Relaxed point defects in GaMgAlO4 (Imma)

Each is one defect in a periodic cell, named by the atoms that it adds and removes. Nearby atoms may have rearranged, and its site needn't be the most stable one. Unless it was free, the lattice is the bulk crystal's, which may come from another functional.

One interstitial H atom (Al8Ga8HMg8O32, net moment 1 μB), relaxed in r2SCAN with the lattice free:
57
Lattice="-5.7935 -5.7397 -0.0004 -0.0006 5.7397 -8.1671 11.5883 -11.4794 16.3351" pbc="T T T"
O -2.898 0.122 -6.117
Al -1.451 1.436 -6.116
O -1.497 1.436 -4.232
Mg -2.9 -2.866 -4.079
O -1.495 -1.433 -3.923
Ga -0.011 1.436 -3.147
H -4.346 -4.301 -2.035
O 0 -2.753 -2.037
O -2.873 -2.719 -2.022
Al -1.451 -1.434 -2.032
Al 1.446 -1.449 -2.032
O -0.028 -0.148 -2.042
Ga -2.891 -4.304 -0.916
O -1.406 -1.434 -0.141
O 1.405 -1.432 -0.148
Mg -0.002 -5.74 0.009
Mg -0.002 -2.867 0.009
O -1.405 -4.303 0.168
O 1.403 -4.303 0.161
Ga 2.896 -1.431 0.95
O 2.896 -5.617 2.039
Al 1.449 -4.303 2.035
O 2.896 -2.99 2.039
O -0.004 -5.617 2.053
Al 4.343 -4.304 2.052
O -0.004 -2.99 2.053
Ga -0.004 -7.17 3.153
O 1.484 -4.303 3.902
O 4.296 -4.303 3.939
Mg 2.894 -8.606 4.094
Mg 2.894 -5.741 4.088
O 4.299 -7.174 4.244
O 1.488 -7.171 4.251
Ga 5.788 -4.304 5.033
O 2.892 -8.493 6.141
O 5.766 -8.459 6.125
Al 4.343 -7.173 6.136
Al 7.24 -7.158 6.136
O 2.921 -5.888 6.146
O 5.794 -5.854 6.13
Ga 2.898 -10.043 7.238
O 4.388 -7.173 8.026
O 7.199 -7.175 8.02
Mg 5.792 -11.481 8.183
Mg 5.792 -8.606 8.183
O 4.391 -10.043 8.332
O 7.202 -10.043 8.369
Ga 8.69 -7.176 9.118
O 5.79 -11.357 10.232
Al 7.238 -10.043 10.236
O 5.79 -8.73 10.232
O 8.691 -8.729 10.218
Ga 5.791 -12.916 11.321
O 7.284 -10.043 12.11
Mg 8.689 -11.48 12.262
O 7.282 -12.915 12.419
O 8.687 -11.593 14.308
